Relaxed structures: Pmn21 AgCu2PS4(010) on C2/m As2Te3(001)

2 cells of AgCu2PS4(010) on 3 of As2Te3(001), with [10-1] along [1-30]; the film is strained by −1.9% and −3.4% in the plane and +3.1% along its normal. The learned potential PET-MAD placed the film on the substrate, for up to three pairs of terminations. DFT then relaxed up to 6 Å on each side of the interface, with the rest of the substrate held and the rest of the film rigid, and the same atoms of each slab alone.

The interface (12 Ag, 36 As, 24 Cu, 12 P, 48 S and 54 Te atoms), relaxed in r2SCAN+rVV10:
186
Lattice="-6.0325 -7.3267 0 6.0325 -7.3267 0 0 0 61.44" pbc="T T F"
As -1.996 -7.676 6.606
As 2.025 -7.676 6.606
As 0.014 -0.349 6.606
Te 0.003 -12.551 7.453
Te -2.008 -5.224 7.453
Te 2.014 -5.224 7.453
Te -4.007 -8.746 8.043
Te 0.014 -8.746 8.043
Te 4.036 -8.746 8.043
As -4.025 -6.027 9.422
As -0.003 -6.027 9.422
As 4.018 -6.027 9.422
Te -2.01 -10.848 10.518
Te 2.012 -10.848 10.518
Te 0.001 -3.521 10.518
Te -0.002 -14.357 11.175
Te -2.012 -7.03 11.175
Te 2.009 -7.03 11.175
As 0 -11.829 12.271
As -2.011 -4.503 12.271
As 2.011 -4.503 12.271
Te -4.022 -9.211 13.73
Te 0 -9.211 13.73
Te 4.022 -9.211 13.73
Te -4.022 -5.407 14.202
Te 0 -5.407 14.202
Te 4.022 -5.407 14.202
As -2.011 -10.3 15.228
As 2.011 -10.3 15.228
As 0 -2.974 15.228
As 0 -14.109 16.482
As -2.011 -6.782 16.482
As 2.011 -6.782 16.482
Te 0 -11.675 17.509
Te -2.011 -4.349 17.509
Te 2.011 -4.349 17.509
Te -4.022 -7.872 17.98
Te 0 -7.872 17.98
Te 4.022 -7.872 17.98
As -4.022 -5.253 19.44
As 0 -5.253 19.44
As 4.022 -5.253 19.44
Te -2.011 -10.048 20.525
Te 2.011 -10.048 20.525
Te 0 -2.721 20.525
Te 0 -13.552 21.175
Te -2.011 -6.225 21.175
Te 2.011 -6.225 21.175
As 0 -11.02 22.26
As -2.011 -3.693 22.26
As 2.011 -3.693 22.26
Te -4.022 -8.401 23.72
Te 0 -8.401 23.72
Te 4.022 -8.401 23.72
Te -2.011 -11.924 24.192
Te 2.011 -11.924 24.192
Te 0 -4.597 24.192
As -2.011 -9.491 25.218
As 2.011 -9.491 25.218
As 0 -2.164 25.218
As 0 -13.299 26.472
As -2.011 -5.972 26.472
As 2.011 -5.972 26.472
Te 0 -10.866 27.498
Te -2.011 -3.539 27.498
Te 2.011 -3.539 27.498
Te -4.022 -7.062 27.97
Te 0 -7.062 27.97
Te 4.022 -7.062 27.97
As -2.011 -11.77 29.43
As 2.011 -11.77 29.43
As 0 -4.443 29.43
Te -1.967 -9.255 30.518
Te -0.048 -1.934 30.524
Te 2.012 -9.276 30.568
Te 2.018 -5.469 31.132
Te -0.033 -12.775 31.154
Te -1.98 -5.45 31.167
As 2.017 -2.984 32.227
As -0.001 -10.3 32.279
As -1.998 -2.988 32.304
Te -4.047 -7.59 33.378
Te 0.062 -7.645 33.778
Te 3.982 -7.678 33.894
Te 2.003 -11.297 34.205
Te -2.077 -11.094 34.162
Te 0.066 -3.803 34.154
As -2.141 -8.617 34.967
As 0.168 -1.357 35.052
As 1.991 -8.949 35.255
S -1.45 -5.967 37.238
S 4.64 -5.943 37.304
S -1.448 -2.629 37.428
S -1.349 -9.953 37.563
Cu 2.386 -9.7 37.623
S 1.335 -4.351 37.798
S 1.384 -11.651 38.056
Cu 2.596 -6.11 38.149
Cu -3.475 -9.925 38.16
Cu -3.446 -6.149 38.169
P -0.722 -4.344 38.261
P -0.671 -11.687 38.391
Ag 5.288 -7.899 38.7
Ag -0.729 -7.796 38.749
S 1.74 -7.99 38.939
S -4.295 -8.031 38.951
S -1.148 -4.428 40.325
Ag 2.272 -4.386 40.304
S -1.225 -11.778 40.415
Ag 2.378 -11.71 40.409
P -3.673 -8.063 40.933
P 2.363 -8.067 40.914
S -1.624 -8.091 41.085
S 4.414 -8.102 41.057
Cu -0.592 -13.526 41.689
Cu -0.605 -10.019 41.672
Cu -0.59 -6.176 41.674
Cu -0.605 -2.691 41.67
S 1.629 -9.746 41.859
S -4.392 -6.379 41.874
S 1.653 -6.376 41.863
S 1.635 -2.428 41.861
S -1.381 -10.093 43.829
S -1.382 -6.058 43.834
S 4.65 -6.058 43.834
S -1.381 -2.767 43.829
Cu -3.606 -9.848 44.022
Cu 2.426 -9.848 44.022
Cu -3.614 -6.303 44.012
Cu 2.418 -6.302 44.012
S 1.397 -11.739 44.673
S 1.397 -4.412 44.673
P -0.652 -11.738 44.836
P -0.652 -4.412 44.836
Ag -0.664 -8.077 45.139
Ag 5.369 -8.077 45.139
S -4.226 -8.074 45.295
S 1.807 -8.074 45.295
S -1.211 -11.738 46.832
S -1.211 -4.411 46.832
Ag 2.351 -11.734 46.992
Ag 2.351 -4.407 46.992
P -3.668 -8.074 47.292
P 2.364 -8.074 47.292
S -1.62 -8.075 47.456
S 4.413 -8.075 47.456
Cu -0.595 -13.51 48.112
Cu -0.595 -9.967 48.111
Cu -0.595 -6.184 48.112
Cu -0.595 -2.64 48.111
S 1.633 -9.717 48.3
S -4.399 -6.428 48.294
S 1.633 -6.428 48.294
S 1.633 -2.39 48.3
S -1.395 -10.044 50.244
S -1.397 -6.093 50.246
S 4.635 -6.093 50.246
S -1.395 -2.717 50.244
Cu -3.632 -9.807 50.479
Cu 2.4 -9.807 50.479
Cu -3.638 -6.345 50.466
Cu 2.394 -6.345 50.466
S 1.386 -11.739 51.043
S 1.386 -4.412 51.043
P -0.671 -11.733 51.173
P -0.671 -4.407 51.173
S -4.19 -8.07 51.821
Ag -0.683 -8.07 51.763
S 1.842 -8.07 51.821
Ag 5.349 -8.07 51.763
S -1.334 -11.732 53.141
S -1.334 -4.406 53.141
Ag 2.151 -11.711 53.446
Ag 2.151 -4.384 53.446
Cu -0.409 -13.582 53.906
Cu -0.401 -9.888 53.913
P -3.682 -8.063 53.881
P 2.35 -8.063 53.881
Cu -0.409 -6.255 53.906
Cu -0.401 -2.561 53.913
S -1.631 -8.069 54.26
S 4.401 -8.069 54.26
S 1.597 -9.701 54.848
S -4.435 -6.415 54.825
S 1.598 -6.415 54.825
S 1.597 -2.375 54.848

The strained slab of Pmn21 AgCu2PS4(010) alone (12 Ag, 24 Cu, 12 P and 48 S atoms), relaxed in r2SCAN+rVV10:
96
Lattice="-6.0325 -7.3267 0 6.0325 -7.3267 0 0 0 30.72" pbc="T T F"
S -1.453 -10.081 6.625
S -1.457 -6.085 6.62
S 4.576 -6.087 6.623
S -1.453 -2.752 6.628
S 1.322 -11.752 7.162
S 1.322 -4.424 7.16
Cu -3.484 -9.979 7.501
Cu 2.546 -9.979 7.501
Cu -3.485 -6.198 7.502
Cu 2.546 -6.197 7.502
P -0.734 -11.749 7.561
P -0.734 -4.422 7.561
Ag -0.774 -8.079 7.981
Ag 5.26 -8.08 7.987
S -4.327 -8.089 8.264
S 1.704 -8.088 8.265
S -1.213 -11.752 9.622
S -1.212 -4.426 9.622
Ag 2.288 -11.75 9.654
Ag 2.287 -4.423 9.654
P -3.696 -8.089 10.235
P 2.336 -8.089 10.235
S -1.645 -8.089 10.365
S 4.387 -8.089 10.368
Cu -0.632 -13.486 10.958
Cu -0.629 -10.019 10.955
Cu -0.632 -6.16 10.959
Cu -0.63 -2.693 10.955
S 1.61 -9.777 11.17
S -4.424 -6.399 11.165
S 1.609 -6.399 11.165
S 1.61 -2.449 11.17
S -1.401 -10.108 13.123
S -1.403 -6.073 13.128
S 4.629 -6.073 13.128
S -1.401 -2.782 13.123
Cu -3.627 -9.863 13.316
Cu 2.406 -9.863 13.316
Cu -3.635 -6.317 13.306
Cu 2.397 -6.317 13.306
S 1.376 -11.754 13.967
S 1.376 -4.427 13.967
P -0.672 -11.753 14.13
P -0.672 -4.426 14.13
Ag -0.685 -8.092 14.433
Ag 5.348 -8.092 14.433
S -4.246 -8.089 14.589
S 1.786 -8.089 14.589
S -1.232 -11.753 16.126
S -1.232 -4.426 16.126
Ag 2.33 -11.748 16.286
Ag 2.33 -4.422 16.286
P -3.689 -8.089 16.586
P 2.343 -8.089 16.586
S -1.641 -8.089 16.749
S 4.392 -8.089 16.749
Cu -0.616 -13.525 17.406
Cu -0.615 -9.982 17.405
Cu -0.616 -6.199 17.406
Cu -0.615 -2.655 17.405
S 1.612 -9.732 17.594
S -4.42 -6.443 17.588
S 1.612 -6.443 17.588
S 1.612 -2.405 17.594
S -1.415 -10.059 19.538
S -1.418 -6.108 19.54
S 4.614 -6.108 19.54
S -1.415 -2.732 19.538
Cu -3.653 -9.822 19.772
Cu 2.379 -9.822 19.772
Cu -3.659 -6.36 19.76
Cu 2.373 -6.359 19.76
S 1.365 -11.754 20.337
S 1.365 -4.427 20.337
P -0.692 -11.748 20.467
P -0.691 -4.422 20.467
S -4.211 -8.085 21.115
Ag -0.704 -8.085 21.057
S 1.821 -8.084 21.115
Ag 5.328 -8.085 21.057
S -1.355 -11.747 22.434
S -1.355 -4.42 22.434
Ag 2.13 -11.725 22.74
Ag 2.13 -4.399 22.74
Cu -0.43 -13.597 23.2
Cu -0.422 -9.902 23.207
P -3.703 -8.078 23.175
P 2.329 -8.078 23.175
Cu -0.43 -6.27 23.2
Cu -0.422 -2.576 23.207
S -1.652 -8.084 23.554
S 4.38 -8.084 23.554
S 1.577 -9.716 24.142
S -4.456 -6.43 24.119
S 1.577 -6.43 24.119
S 1.577 -2.39 24.142
